Relaxed crystal structures

Li4MnFe3O8 (C2/m), relaxed in r2SCAN+U:
{"group": "C2/m", "cell": {"a": 10.353, "b": 5.839, "c": 5.858, "beta": 124.31}, "sites": [["Li", "2a", 0, 0, 0], ["Li", "2b", 0, 0.5, 0], ["Li", "4f", 0.25, 0.25, 0.5], ["Mn", "2c", 0, 0, 0.5], ["Fe", "2d", 0, 0.5, 0.5], ["Fe", "4e", 0.25, 0.25, 0], ["O", "4i", 0.2577, 0, 0.7735], ["O", "4i", 0.2603, 0, 0.2517], ["O", "8j", 0.0078, 0.2401, 0.7386]]}

Ba3Fe2WO9 (P63/mmc), relaxed in r2SCAN+U:
{"group": "P6_3/mmc", "cell": {"a": 5.758, "c": 14.18}, "sites": [["Ba", "2b", 0, 0, 0.25], ["Ba", "4f", "1/3", "2/3", 0.1033], ["W", "2a", 0, 0, 0], ["Fe", "4f", "1/3", "2/3", 0.841], ["O", "6h", 0.5128, 0.0256, 0.25], ["O", "12k", 0.8413, 0.6826, 0.0776]]}

Fe2P3O10 (P21/m), relaxed in r2SCAN+U:
{"group": "P2_1/m", "cell": {"a": 4.71, "b": 8.386, "c": 8.904, "beta": 97.57}, "sites": [["Fe", "4f", 0.0416, 0.0736, 0.3283], ["P", "2e", 0.3362, 0.25, 0.8129], ["P", "2e", 0.4638, 0.25, 0.1465], ["P", "2e", 0.6142, 0.25, 0.539], ["O", "2e", 0.3088, 0.25, 0.4568], ["O", "2e", 0.5209, 0.25, 0.974], ["O", "2e", 0.5981, 0.25, 0.7154], ["O", "2e", 0.7712, 0.25, 0.2319], ["O", "4f", 0.1735, 0.0986, 0.7871], ["O", "4f", 0.2202, 0.5986, 0.491], ["O", "4f", 0.3054, 0.099, 0.1764]]}
